Relaxed structures from a DFT study of Sb substituting for Cu at the Σ5 (310)[001] symmetric tilt grain boundary in fcc Cu; one Sb atom per 0.20 nm² of boundary, pulled along its normal at 0 K with the lateral lattice held, 40-site bicrystal 3.6 Å across at its narrowest with boundaries 12 Å apart

They can include metastable forms, forms that only their symmetry keeps from distorting, and reference structures, such as a clean host or a free molecule. Many lattices were held, and may come from another functional. Learned potentials proposed many of the starting structures, and made any amorphous part.

A periodic cell (38 Cu and 2 Sb atoms), relaxed in r2SCAN with the lattice held, which leaves a compressive stress of 5.2 GPa along z:
40
Lattice="3.5828 0 0 0 5.6649 0 0 0 23.3143" pbc="T T T"
Cu 0.894 1.036 0.007
Sb 2.685 4.719 0.008
Cu 0.894 3.144 1.232
Cu 2.685 1.459 1.666
Cu 0.894 5.442 2.218
Cu 2.685 3.739 2.821
Cu 0.894 1.997 3.362
Cu 2.685 0.32 3.909
Cu 0.894 4.277 4.437
Cu 2.686 2.558 5.023
Cu 0.894 0.851 5.569
Cu 2.686 4.815 6.103
Cu 0.894 3.109 6.65
Cu 2.686 1.39 7.235
Cu 0.895 5.346 7.763
Cu 2.686 3.669 8.311
Cu 0.895 1.928 8.851
Cu 2.686 0.224 9.454
Cu 0.895 4.207 10.006
Cu 2.686 2.522 10.44
Sb 0.895 0.947 11.665
Cu 2.686 4.63 11.665
Cu 2.685 2.522 12.889
Cu 0.894 4.207 13.324
Cu 2.685 0.224 13.875
Cu 0.894 1.928 14.478
Cu 2.685 3.669 15.018
Cu 0.894 5.346 15.566
Cu 2.685 1.39 16.094
Cu 0.893 3.109 16.68
Cu 2.685 4.815 17.226
Cu 0.893 0.851 17.761
Cu 2.685 2.558 18.307
Cu 0.893 4.276 18.892
Cu 2.685 0.32 19.42
Cu 0.893 1.997 19.968
Cu 2.685 3.738 20.508
Cu 0.893 5.442 21.111
Cu 2.685 1.459 21.663
Cu 0.893 3.145 22.097

A periodic cell (38 Cu and 2 Sb atoms), relaxed in r2SCAN with the lattice held, which leaves a tensile stress of 0.5 GPa along z:
40
Lattice="3.5828 0 0 0 5.6649 0 0 0 24.0137" pbc="T T T"
Cu 0.892 0.978 0.005
Sb 2.683 4.651 0.011
Cu 0.891 3.085 1.27
Cu 2.683 1.397 1.735
Cu 0.892 5.393 2.3
Cu 2.683 3.687 2.916
Cu 0.892 1.962 3.461
Cu 2.683 0.286 4.034
Cu 0.892 4.252 4.574
Cu 2.683 2.54 5.175
Cu 0.892 0.846 5.733
Cu 2.684 4.815 6.289
Cu 0.893 3.12 6.847
Cu 2.684 1.41 7.449
Cu 0.893 5.374 7.988
Cu 2.685 3.698 8.561
Cu 0.894 1.974 9.106
Cu 2.685 0.267 9.722
Cu 0.894 4.263 10.287
Cu 2.686 2.576 10.753
Sb 0.896 1.011 12.014
Cu 2.687 4.684 12.016
Cu 2.688 2.574 13.276
Cu 0.897 4.261 13.745
Cu 2.688 0.267 14.307
Cu 0.896 1.973 14.924
Cu 2.688 3.698 15.468
Cu 0.896 5.375 16.041
Cu 2.688 1.41 16.58
Cu 0.896 3.121 17.182
Cu 2.688 4.816 17.74
Cu 0.896 0.847 18.296
Cu 2.688 2.543 18.854
Cu 0.896 4.253 19.456
Cu 2.688 0.288 19.995
Cu 0.896 1.966 20.568
Cu 2.687 3.69 21.113
Cu 0.896 5.396 21.729
Cu 2.687 1.401 22.292
Cu 0.894 3.089 22.76

A periodic cell (38 Cu and 2 Sb atoms), relaxed in r2SCAN with the lattice held, which leaves a tensile stress of 5.4 GPa along z:
40
Lattice="3.5828 0 0 0 5.6649 0 0 0 24.7131" pbc="T T T"
Cu 0.898 0.944 0.006
Sb 2.689 4.605 0.004
Cu 0.897 3.052 1.309
Cu 2.688 1.361 1.808
Cu 0.896 5.365 2.388
Cu 2.687 3.659 3.01
Cu 0.896 1.946 3.56
Cu 2.687 0.27 4.159
Cu 0.895 4.239 4.711
Cu 2.687 2.537 5.324
Cu 0.895 0.85 5.896
Cu 2.687 4.824 6.472
Cu 0.895 3.136 7.043
Cu 2.687 1.434 7.657
Cu 0.895 5.404 8.21
Cu 2.687 3.728 8.807
Cu 0.895 2.015 9.358
Cu 2.687 0.309 9.981
Cu 0.895 4.314 10.559
Cu 2.687 2.624 11.058
Sb 0.896 1.07 12.358
Cu 2.688 4.73 12.363
Cu 2.689 2.621 13.665
Cu 0.898 4.313 14.164
Cu 2.689 0.309 14.745
Cu 0.898 2.014 15.367
Cu 2.69 3.727 15.916
Cu 0.898 5.403 16.515
Cu 2.69 1.434 17.067
Cu 0.899 3.135 17.681
Cu 2.69 4.823 18.253
Cu 0.899 0.849 18.828
Cu 2.69 2.536 19.4
Cu 0.899 4.238 20.013
Cu 2.69 0.268 20.566
Cu 0.899 1.944 21.164
Cu 2.69 3.657 21.714
Cu 0.899 5.364 22.336
Cu 2.69 1.359 22.916
Cu 0.899 3.05 23.415

A periodic cell (38 Cu and 2 Sb atoms), relaxed in r2SCAN with the lattice held, which leaves a tensile stress of 9.3 GPa along z:
40
Lattice="3.5828 0 0 0 5.6649 0 0 0 25.4126" pbc="T T T"
Cu 0.9 0.913 0.001
Sb 2.692 4.554 0.004
Cu 0.899 3.014 1.358
Cu 2.691 1.316 1.879
Cu 0.899 5.328 2.484
Cu 2.69 3.622 3.11
Cu 0.898 1.92 3.662
Cu 2.69 0.247 4.284
Cu 0.898 4.22 4.848
Cu 2.689 2.527 5.475
Cu 0.897 0.847 6.059
Cu 2.689 4.827 6.651
Cu 0.897 3.147 7.235
Cu 2.688 1.454 7.862
Cu 0.897 5.427 8.427
Cu 2.688 3.754 9.048
Cu 0.897 2.052 9.6
Cu 2.688 0.346 10.227
Cu 0.896 4.357 10.83
Cu 2.688 2.661 11.352
Sb 0.896 1.122 12.709
Cu 2.688 4.763 12.708
Cu 2.689 2.661 14.065
Cu 0.898 4.357 14.587
Cu 2.69 0.346 15.189
Cu 0.898 2.052 15.817
Cu 2.69 3.754 16.369
Cu 0.899 5.427 16.99
Cu 2.69 1.453 17.555
Cu 0.899 3.146 18.182
Cu 2.69 4.826 18.767
Cu 0.899 0.846 19.359
Cu 2.691 2.527 19.942
Cu 0.9 4.22 20.57
Cu 2.691 0.246 21.135
Cu 0.9 1.92 21.756
Cu 2.691 3.622 22.308
Cu 0.9 5.328 22.937
Cu 2.692 1.318 23.538
Cu 0.901 3.014 24.06

A periodic cell (38 Cu and 2 Sb atoms), relaxed in r2SCAN with the lattice held, which leaves a tensile stress of 12.3 GPa along z:
40
Lattice="3.5828 0 0 0 5.6649 0 0 0 26.112" pbc="T T T"
Cu 0.901 0.921 -0.001
Sb 2.691 4.532 0.006
Cu 0.905 3.006 1.427
Cu 2.697 1.297 1.968
Cu 0.906 5.311 2.606
Cu 2.698 3.603 3.225
Cu 0.907 1.91 3.778
Cu 2.699 0.236 4.42
Cu 0.908 4.208 4.997
Cu 2.699 2.519 5.633
Cu 0.908 0.841 6.227
Cu 2.699 4.823 6.832
Cu 0.908 3.146 7.426
Cu 2.699 1.457 8.063
Cu 0.907 5.427 8.638
Cu 2.698 3.752 9.283
Cu 0.907 2.058 9.834
Cu 2.698 0.35 10.452
Cu 0.906 4.362 11.088
Cu 2.696 2.652 11.636
Cu 2.694 4.749 13.046
Sb 0.901 1.137 13.079
Cu 2.691 2.671 14.485
Cu 0.898 4.38 15.022
Cu 2.689 0.364 15.66
Cu 0.897 2.071 16.28
Cu 2.688 3.765 16.834
Cu 0.897 5.438 17.476
Cu 2.688 1.466 18.052
Cu 0.896 3.154 18.688
Cu 2.687 4.83 19.283
Cu 0.896 0.848 19.888
Cu 2.687 2.525 20.483
Cu 0.895 4.213 21.119
Cu 2.687 0.241 21.695
Cu 0.896 1.915 22.337
Cu 2.687 3.61 22.891
Cu 0.897 5.317 23.509
Cu 2.688 1.302 24.146
Cu 0.897 3.011 24.69

A periodic cell (38 Cu and 2 Sb atoms), relaxed in r2SCAN with the lattice held, which leaves a tensile stress of 13.3 GPa along z:
40
Lattice="3.5828 0 0 0 5.6649 0 0 0 26.8114" pbc="T T T"
Sb 2.694 4.514 0.346
Cu 0.915 2.765 1.523
Cu 2.71 1.048 2.08
Cu 0.92 5.047 2.777
Cu 2.71 3.337 3.348
Cu 0.919 1.661 3.917
Cu 2.71 5.645 4.57
Cu 0.918 3.953 5.16
Cu 2.71 2.27 5.785
Cu 0.919 0.59 6.384
Cu 2.711 4.565 7.002
Cu 0.919 2.89 7.602
Cu 2.71 1.205 8.227
Cu 0.918 5.169 8.805
Cu 2.709 3.477 9.481
Cu 0.917 1.793 10.036
Cu 2.709 0.107 10.605
Cu 0.917 4.095 11.242
Cu 2.706 2.398 11.932
Cu 2.707 4.736 13.04
Sb 0.899 1.152 13.766
Cu 2.68 2.915 14.937
Cu 0.884 4.629 15.513
Cu 2.675 0.631 16.204
Cu 0.886 2.339 16.767
Cu 2.676 4.013 17.341
Cu 0.884 0.031 17.994
Cu 2.676 1.72 18.584
Cu 0.884 3.402 19.207
Cu 2.676 5.082 19.807
Cu 0.884 1.106 20.426
Cu 2.675 2.781 21.024
Cu 0.884 4.464 21.65
Cu 2.676 0.499 22.228
Cu 0.884 2.189 22.902
Cu 2.676 3.873 23.456
Cu 0.884 5.56 24.03
Cu 2.677 1.569 24.664
Cu 0.888 3.264 25.346
Cu 0.892 0.937 26.475

A periodic cell (38 Cu and 2 Sb atoms), relaxed in r2SCAN with the lattice held, which leaves a tensile stress of 13.6 GPa along z:
40
Lattice="3.5828 0 0 0 5.6649 0 0 0 27.1611" pbc="T T T"
Sb 2.694 4.525 0.391
Cu 0.917 2.725 1.581
Cu 2.714 1.001 2.183
Cu 0.923 4.99 2.867
Cu 2.714 3.281 3.426
Cu 0.921 1.611 4.002
Cu 2.714 5.588 4.656
Cu 0.922 3.898 5.249
Cu 2.713 2.216 5.874
Cu 0.921 0.536 6.475
Cu 2.713 4.509 7.095
Cu 0.921 2.833 7.696
Cu 2.712 1.148 8.32
Cu 0.921 5.112 8.901
Cu 2.712 3.418 9.581
Cu 0.92 1.739 10.137
Cu 2.712 0.054 10.699
Cu 0.92 4.041 11.343
Cu 2.709 2.342 12.048
Cu 2.712 4.721 13.113
Sb 0.891 1.139 13.984
Cu 2.672 2.947 15.175
Cu 0.874 4.671 15.788
Cu 2.666 0.684 16.466
Cu 0.877 2.391 17.023
Cu 2.667 4.061 17.602
Cu 0.876 0.084 18.256
Cu 2.669 1.773 18.85
Cu 0.876 3.455 19.473
Cu 2.669 5.133 20.075
Cu 0.878 1.161 20.694
Cu 2.668 2.836 21.296
Cu 0.877 4.521 21.92
Cu 2.67 0.556 22.499
Cu 0.877 2.249 23.179
Cu 2.669 3.929 23.735
Cu 0.878 5.615 24.298
Cu 2.668 1.626 24.94
Cu 0.878 3.324 25.641
Cu 0.874 0.953 26.717

A periodic cell (38 Cu and 2 Sb atoms), relaxed in r2SCAN with the lattice held, which leaves a tensile stress of 13.6 GPa along z:
40
Lattice="3.5828 0 0 0 5.6649 0 0 0 27.336" pbc="T T T"
Sb 2.7 4.532 0.422
Cu 0.918 2.715 1.613
Cu 2.715 0.991 2.23
Cu 0.923 4.975 2.901
Cu 2.713 3.269 3.46
Cu 0.923 1.599 4.039
Cu 2.714 5.575 4.691
Cu 0.923 3.885 5.286
Cu 2.714 2.204 5.909
Cu 0.923 0.524 6.509
Cu 2.715 4.497 7.13
Cu 0.924 2.821 7.732
Cu 2.715 1.138 8.352
Cu 0.924 5.102 8.934
Cu 2.715 3.407 9.618
Cu 0.924 1.729 10.174
Cu 2.716 0.047 10.728
Cu 0.924 4.031 11.379
Cu 2.714 2.33 12.086
Cu 2.714 4.737 13.127
Sb 0.88 1.13 14.117
Cu 2.667 2.955 15.321
Cu 0.871 4.683 15.952
Cu 2.663 0.699 16.609
Cu 0.873 2.405 17.169
Cu 2.664 4.074 17.752
Cu 0.873 0.1 18.403
Cu 2.664 1.788 18.996
Cu 0.873 3.468 19.621
Cu 2.664 5.148 20.22
Cu 0.873 1.176 20.841
Cu 2.665 2.851 21.443
Cu 0.873 4.535 22.064
Cu 2.665 0.57 22.645
Cu 0.873 2.265 23.327
Cu 2.665 3.944 23.882
Cu 0.873 5.627 24.441
Cu 2.664 1.641 25.087
Cu 0.875 3.34 25.792
Cu 0.872 0.95 26.849

A periodic cell (38 Cu and 2 Sb atoms), relaxed in PBEsol with the lattice held, which leaves a compressive stress of 5.1 GPa along z:
40
Lattice="3.5692 0 0 0 5.6434 0 0 0 23.2259" pbc="T T T"
Cu 0.895 1.021 -0.001
Sb 2.68 4.685 -0.001
Cu 0.895 3.122 1.22
Cu 2.68 1.448 1.643
Cu 0.895 5.412 2.196
Cu 2.68 3.717 2.798
Cu 0.895 1.981 3.34
Cu 2.68 0.312 3.88
Cu 0.895 4.254 4.411
Cu 2.68 2.542 4.994
Cu 0.895 0.842 5.54
Cu 2.68 4.794 6.072
Cu 0.895 3.093 6.617
Cu 2.68 1.382 7.2
Cu 0.895 5.323 7.731
Cu 2.679 3.654 8.271
Cu 0.895 1.918 8.813
Cu 2.68 0.223 9.414
Cu 0.895 4.187 9.967
Cu 2.679 2.513 10.392
Sb 0.894 0.952 11.614
Cu 2.679 4.616 11.611
Cu 2.679 2.516 12.833
Cu 0.895 4.19 13.256
Cu 2.679 0.225 13.809
Cu 0.894 1.92 14.411
Cu 2.679 3.656 14.953
Cu 0.895 5.325 15.493
Cu 2.679 1.383 16.024
Cu 0.895 3.095 16.607
Cu 2.679 4.795 17.153
Cu 0.895 0.844 17.685
Cu 2.679 2.544 18.23
Cu 0.895 4.255 18.813
Cu 2.679 0.314 19.345
Cu 0.895 1.982 19.884
Cu 2.679 3.718 20.425
Cu 0.895 5.413 21.027
Cu 2.679 1.449 21.581
Cu 0.895 3.123 22.005

A periodic cell (38 Cu and 2 Sb atoms), relaxed in PBEsol with the lattice held, which leaves a tensile stress of 0.7 GPa along z:
40
Lattice="3.5692 0 0 0 5.6434 0 0 0 23.9227" pbc="T T T"
Cu 0.886 0.965 -0.001
Sb 2.67 4.618 0.003
Cu 0.886 3.067 1.258
Cu 2.671 1.389 1.715
Cu 0.887 5.368 2.279
Cu 2.671 3.672 2.892
Cu 0.886 1.951 3.44
Cu 2.671 0.283 4.006
Cu 0.886 4.233 4.549
Cu 2.671 2.531 5.145
Cu 0.887 0.841 5.704
Cu 2.671 4.798 6.259
Cu 0.887 3.108 6.816
Cu 2.671 1.407 7.413
Cu 0.887 5.356 7.956
Cu 2.671 3.687 8.523
Cu 0.887 1.967 9.069
Cu 2.672 0.271 9.682
Cu 0.887 4.249 10.248
Cu 2.672 2.572 10.705
Sb 0.886 1.022 11.963
Cu 2.671 4.675 11.961
Cu 2.671 2.573 13.22
Cu 0.887 4.251 13.675
Cu 2.672 0.272 14.24
Cu 0.887 1.968 14.854
Cu 2.671 3.689 15.401
Cu 0.887 5.357 15.968
Cu 2.671 1.407 16.511
Cu 0.886 3.11 17.107
Cu 2.671 4.799 17.665
Cu 0.886 0.843 18.219
Cu 2.671 2.532 18.778
Cu 0.886 4.234 19.374
Cu 2.671 0.284 19.917
Cu 0.886 1.954 20.484
Cu 2.671 3.673 21.031
Cu 0.886 5.369 21.643
Cu 2.67 1.39 22.209
Cu 0.886 3.068 22.666

A periodic cell (38 Cu and 2 Sb atoms), relaxed in PBEsol with the lattice held, which leaves a tensile stress of 5.8 GPa along z:
40
Lattice="3.5692 0 0 0 5.6434 0 0 0 24.6194" pbc="T T T"
Cu 0.886 0.93 0.004
Sb 2.671 4.57 -0.002
Cu 0.886 3.031 1.302
Cu 2.67 1.348 1.789
Cu 0.885 5.335 2.366
Cu 2.67 3.637 2.992
Cu 0.886 1.929 3.542
Cu 2.67 0.26 4.133
Cu 0.885 4.215 4.689
Cu 2.67 2.52 5.299
Cu 0.885 0.838 5.87
Cu 2.67 4.798 6.444
Cu 0.885 3.117 7.014
Cu 2.67 1.421 7.625
Cu 0.885 5.377 8.181
Cu 2.669 3.708 8.771
Cu 0.885 2 9.321
Cu 2.669 0.302 9.949
Cu 0.885 4.289 10.526
Cu 2.669 2.606 11.01
Sb 0.884 1.064 12.309
Cu 2.669 4.703 12.312
Cu 2.67 2.603 13.611
Cu 0.885 4.285 14.097
Cu 2.67 0.299 14.674
Cu 0.886 1.996 15.301
Cu 2.67 3.705 15.852
Cu 0.886 5.373 16.442
Cu 2.67 1.418 16.997
Cu 0.886 3.113 17.609
Cu 2.671 4.795 18.179
Cu 0.886 0.834 18.753
Cu 2.671 2.517 19.324
Cu 0.886 4.212 19.935
Cu 2.671 0.256 20.49
Cu 0.886 1.924 21.08
Cu 2.671 3.633 21.632
Cu 0.886 5.331 22.258
Cu 2.671 1.343 22.836
Cu 0.887 3.026 23.32

A periodic cell (38 Cu and 2 Sb atoms), relaxed in PBEsol with the lattice held, which leaves a tensile stress of 9.8 GPa along z:
40
Lattice="3.5692 0 0 0 5.6434 0 0 0 25.3162" pbc="T T T"
Cu 0.884 0.907 0
Sb 2.668 4.525 -0.002
Cu 0.884 2.999 1.352
Cu 2.669 1.308 1.861
Cu 0.885 5.301 2.459
Cu 2.669 3.604 3.091
Cu 0.884 1.906 3.645
Cu 2.669 0.238 4.258
Cu 0.884 4.197 4.826
Cu 2.669 2.509 5.45
Cu 0.885 0.833 6.032
Cu 2.669 4.798 6.623
Cu 0.885 3.123 7.207
Cu 2.669 1.434 7.83
Cu 0.885 5.393 8.398
Cu 2.669 3.726 9.01
Cu 0.885 2.028 9.565
Cu 2.669 0.33 10.197
Cu 0.885 4.324 10.796
Cu 2.67 2.632 11.304
Sb 0.885 1.101 12.651
Cu 2.67 4.72 12.662
Cu 2.669 2.625 14.009
Cu 0.885 4.315 14.521
Cu 2.669 0.323 15.115
Cu 0.884 2.02 15.749
Cu 2.669 3.719 16.303
Cu 0.885 5.387 16.916
Cu 2.669 1.428 17.484
Cu 0.885 3.116 18.107
Cu 2.67 4.792 18.69
Cu 0.885 0.827 19.281
Cu 2.669 2.503 19.864
Cu 0.885 4.192 20.487
Cu 2.669 0.233 21.056
Cu 0.885 1.9 21.669
Cu 2.669 3.599 22.223
Cu 0.885 5.297 22.854
Cu 2.669 1.304 23.454
Cu 0.884 2.996 23.962

A periodic cell (38 Cu and 2 Sb atoms), relaxed in PBEsol with the lattice held, which leaves a tensile stress of 13.0 GPa along z:
40
Lattice="3.5692 0 0 0 5.6434 0 0 0 26.013" pbc="T T T"
Sb 2.673 4.511 0.006
Cu 0.888 2.99 1.418
Cu 2.672 1.285 1.94
Cu 0.888 5.282 2.572
Cu 2.672 3.583 3.2
Cu 0.888 1.891 3.756
Cu 2.672 0.225 4.391
Cu 0.888 4.182 4.971
Cu 2.672 2.498 5.603
Cu 0.888 0.825 6.198
Cu 2.672 4.792 6.802
Cu 0.888 3.12 7.396
Cu 2.672 1.436 8.029
Cu 0.888 5.393 8.609
Cu 2.672 3.726 9.243
Cu 0.888 2.034 9.799
Cu 2.672 0.336 10.428
Cu 0.888 4.332 11.056
Cu 2.673 2.629 11.582
Sb 0.889 1.119 13.007
Cu 2.672 4.708 12.998
Cu 2.672 2.637 14.424
Cu 0.887 4.341 14.948
Cu 2.672 0.344 15.579
Cu 0.887 2.043 16.206
Cu 2.672 3.734 16.763
Cu 0.887 5.402 17.398
Cu 2.671 1.444 17.977
Cu 0.887 3.128 18.61
Cu 2.671 4.801 19.204
Cu 0.887 0.834 19.808
Cu 2.671 2.508 20.403
Cu 0.887 4.192 21.035
Cu 2.671 0.234 21.615
Cu 0.887 1.903 22.249
Cu 2.672 3.595 22.806
Cu 0.887 5.293 23.435
Cu 2.672 1.298 24.061
Cu 0.887 3.002 24.59
Cu 0.888 0.921 26.001

A periodic cell (38 Cu and 2 Sb atoms), relaxed in PBEsol with the lattice held, which leaves a tensile stress of 15.2 GPa along z:
40
Lattice="3.5692 0 0 0 5.6434 0 0 0 26.7098" pbc="T T T"
Sb 2.674 4.495 0.01
Cu 0.888 2.986 1.505
Cu 2.673 1.265 2.033
Cu 0.888 5.265 2.708
Cu 2.673 3.564 3.32
Cu 0.888 1.879 3.88
Cu 2.672 0.211 4.53
Cu 0.888 4.165 5.121
Cu 2.672 2.485 5.759
Cu 0.888 0.814 6.364
Cu 2.672 4.782 6.977
Cu 0.888 3.11 7.581
Cu 2.673 1.431 8.22
Cu 0.888 5.386 8.808
Cu 2.672 3.718 9.461
Cu 0.888 2.031 10.021
Cu 2.673 0.331 10.633
Cu 0.888 4.33 11.301
Cu 2.673 2.613 11.838
Cu 2.673 4.674 13.339
Sb 0.889 1.13 13.359
Cu 2.672 2.631 14.861
Cu 0.887 4.352 15.39
Cu 2.672 0.352 16.061
Cu 0.887 2.054 16.675
Cu 2.672 3.74 17.234
Cu 0.887 5.408 17.885
Cu 2.672 1.455 18.475
Cu 0.887 3.135 19.114
Cu 2.672 4.807 19.718
Cu 0.887 0.84 20.331
Cu 2.672 2.512 20.936
Cu 0.888 4.193 21.574
Cu 2.672 0.238 22.163
Cu 0.888 1.907 22.816
Cu 2.672 3.594 23.374
Cu 0.888 5.294 23.989
Cu 2.673 1.296 24.654
Cu 0.888 3.014 25.192
Cu 0.888 0.95 26.684

A periodic cell (38 Cu and 2 Sb atoms), relaxed in PBEsol with the lattice held, which leaves a tensile stress of 15.3 GPa along z:
40
Lattice="3.5692 0 0 0 5.6434 0 0 0 27.4065" pbc="T T T"
Sb 2.673 4.498 0.369
Cu 0.887 2.695 1.624
Cu 2.671 0.969 2.228
Cu 0.886 4.941 2.912
Cu 2.671 3.243 3.475
Cu 0.886 1.575 4.057
Cu 2.67 5.538 4.709
Cu 0.886 3.852 5.309
Cu 2.671 2.176 5.937
Cu 0.886 0.502 6.543
Cu 2.671 4.462 7.163
Cu 0.886 2.79 7.768
Cu 2.671 1.11 8.399
Cu 0.886 5.062 8.985
Cu 2.671 3.377 9.656
Cu 0.886 1.7 10.223
Cu 2.671 0.019 10.801
Cu 0.887 3.992 11.439
Cu 2.671 2.293 12.123
Cu 2.671 4.651 13.239
Sb 0.888 1.125 14.064
Cu 2.669 2.924 15.322
Cu 0.883 4.652 15.921
Cu 2.668 0.679 16.61
Cu 0.884 2.377 17.173
Cu 2.668 4.045 17.753
Cu 0.883 0.081 18.407
Cu 2.669 1.768 19.006
Cu 0.884 3.443 19.634
Cu 2.668 5.117 20.24
Cu 0.884 1.157 20.86
Cu 2.668 2.83 21.466
Cu 0.884 4.51 22.096
Cu 2.669 0.559 22.682
Cu 0.884 2.244 23.353
Cu 2.669 3.922 23.921
Cu 0.884 5.602 24.498
Cu 2.669 1.63 25.136
Cu 0.884 3.33 25.821
Cu 0.885 0.968 26.933

A periodic cell (38 Cu and 2 Sb atoms), relaxed in PBEsol with the lattice held, which leaves a tensile stress of 15.2 GPa along z:
40
Lattice="3.5692 0 0 0 5.6434 0 0 0 27.5807" pbc="T T T"
Sb 2.677 4.518 0.4
Cu 0.896 2.691 1.677
Cu 2.681 0.961 2.301
Cu 0.897 4.929 2.966
Cu 2.681 3.232 3.53
Cu 0.897 1.566 4.115
Cu 2.682 5.526 4.765
Cu 0.897 3.841 5.365
Cu 2.682 2.166 5.994
Cu 0.897 0.492 6.598
Cu 2.682 4.451 7.218
Cu 0.897 2.778 7.825
Cu 2.682 1.099 8.453
Cu 0.898 5.05 9.039
Cu 2.682 3.365 9.712
Cu 0.898 1.689 10.279
Cu 2.682 0.009 10.851
Cu 0.898 3.98 11.493
Cu 2.682 2.278 12.182
Cu 2.683 4.663 13.271
Sb 0.892 1.122 14.172
Cu 2.673 2.943 15.442
Cu 0.887 4.674 16.058
Cu 2.671 0.705 16.732
Cu 0.887 2.402 17.295
Cu 2.671 4.07 17.878
Cu 0.887 0.109 18.53
Cu 2.671 1.794 19.13
Cu 0.887 3.47 19.757
Cu 2.671 5.143 20.362
Cu 0.887 1.185 20.982
Cu 2.671 2.857 21.589
Cu 0.887 4.537 22.216
Cu 2.671 0.586 22.802
Cu 0.887 2.272 23.476
Cu 2.671 3.947 24.044
Cu 0.887 5.626 24.612
Cu 2.672 1.656 25.258
Cu 0.888 3.36 25.949
Cu 0.887 0.962 27.026

A periodic cell (38 Cu and 2 Sb atoms), relaxed in RPBE with the lattice held, which leaves a compressive stress of 3.7 GPa along z:
40
Lattice="3.6801 0 0 0 5.8187 0 0 0 23.9472" pbc="T T T"
Cu 0.92 1.049 0
Sb 2.758 4.826 0.005
Cu 0.919 3.217 1.26
Cu 2.76 1.492 1.702
Cu 0.92 5.58 2.271
Cu 2.759 3.831 2.89
Cu 0.919 2.043 3.446
Cu 2.759 0.32 4.004
Cu 0.919 4.384 4.552
Cu 2.759 2.618 5.152
Cu 0.919 0.867 5.714
Cu 2.759 4.94 6.265
Cu 0.919 3.189 6.826
Cu 2.758 1.423 7.427
Cu 0.919 5.488 7.975
Cu 2.758 3.765 8.532
Cu 0.918 1.978 9.088
Cu 2.758 0.228 9.707
Cu 0.918 4.316 10.276
Cu 2.757 2.591 10.719
Sb 0.917 0.981 11.974
Cu 2.758 4.759 11.977
Cu 2.757 2.589 13.233
Cu 0.918 4.315 13.678
Cu 2.757 0.228 14.245
Cu 0.918 1.977 14.864
Cu 2.758 3.765 15.419
Cu 0.918 5.488 15.978
Cu 2.758 1.424 16.525
Cu 0.919 3.189 17.126
Cu 2.758 4.941 17.687
Cu 0.918 0.869 18.238
Cu 2.759 2.62 18.799
Cu 0.919 4.385 19.399
Cu 2.759 0.321 19.947
Cu 0.919 2.044 20.505
Cu 2.759 3.832 21.061
Cu 0.918 5.581 21.679
Cu 2.759 1.494 22.247
Cu 0.919 3.22 22.692

A periodic cell (38 Cu and 2 Sb atoms), relaxed in RPBE with the lattice held, which leaves a tensile stress of 0.7 GPa along z:
40
Lattice="3.6801 0 0 0 5.8187 0 0 0 24.6656" pbc="T T T"
Cu 0.917 0.993 0.002
Sb 2.757 4.76 0.003
Cu 0.916 3.164 1.297
Cu 2.757 1.437 1.776
Cu 0.916 5.538 2.356
Cu 2.756 3.787 2.986
Cu 0.916 2.015 3.549
Cu 2.756 0.292 4.134
Cu 0.916 4.364 4.693
Cu 2.756 2.608 5.308
Cu 0.916 0.867 5.882
Cu 2.756 4.945 6.456
Cu 0.915 3.204 7.03
Cu 2.755 1.448 7.644
Cu 0.915 5.52 8.204
Cu 2.755 3.796 8.789
Cu 0.915 2.025 9.351
Cu 2.755 0.274 9.982
Cu 0.915 4.374 10.561
Cu 2.755 2.647 11.04
Sb 0.914 1.05 12.335
Cu 2.755 4.818 12.335
Cu 2.756 2.648 13.63
Cu 0.916 4.376 14.109
Cu 2.756 0.275 14.69
Cu 0.916 2.026 15.32
Cu 2.757 3.797 15.881
Cu 0.917 5.521 16.467
Cu 2.757 1.448 17.027
Cu 0.917 3.204 17.641
Cu 2.757 4.945 18.215
Cu 0.917 0.868 18.789
Cu 2.757 2.609 19.363
Cu 0.917 4.365 19.977
Cu 2.757 0.292 20.537
Cu 0.917 2.016 21.122
Cu 2.757 3.787 21.684
Cu 0.917 5.538 22.314
Cu 2.757 1.438 22.894
Cu 0.917 3.165 23.373

A periodic cell (38 Cu and 2 Sb atoms), relaxed in RPBE with the lattice held, which leaves a tensile stress of 4.4 GPa along z:
40
Lattice="3.6801 0 0 0 5.8187 0 0 0 25.384" pbc="T T T"
Cu 0.92 0.952 0.003
Cu 0.921 3.126 1.337
Cu 2.761 1.394 1.849
Cu 0.922 5.502 2.443
Cu 2.761 3.751 3.082
Cu 0.921 1.992 3.649
Cu 2.761 0.269 4.258
Cu 0.921 4.347 4.832
Cu 2.761 2.599 5.461
Cu 0.921 0.866 6.048
Cu 2.761 4.948 6.642
Cu 0.921 3.215 7.23
Cu 2.761 1.467 7.858
Cu 0.92 5.546 8.431
Cu 2.761 3.823 9.04
Cu 0.92 2.064 9.607
Cu 2.76 0.313 10.248
Cu 0.92 4.422 10.841
Cu 2.76 2.69 11.352
Sb 0.92 1.104 12.689
Cu 2.76 4.857 12.693
Cu 2.76 2.685 14.029
Cu 0.92 4.417 14.541
Cu 2.76 0.307 15.135
Cu 0.919 2.058 15.774
Cu 2.76 3.817 16.341
Cu 0.92 5.539 16.951
Cu 2.76 1.463 17.524
Cu 0.92 3.21 18.152
Cu 2.76 4.942 18.74
Cu 0.92 0.861 19.334
Cu 2.76 2.594 19.922
Cu 0.92 4.341 20.55
Cu 2.761 0.263 21.123
Cu 0.92 1.985 21.733
Cu 2.76 3.745 22.301
Cu 0.92 5.496 22.939
Cu 2.761 1.386 23.535
Cu 0.919 3.119 24.044
Sb 2.76 4.706 25.379
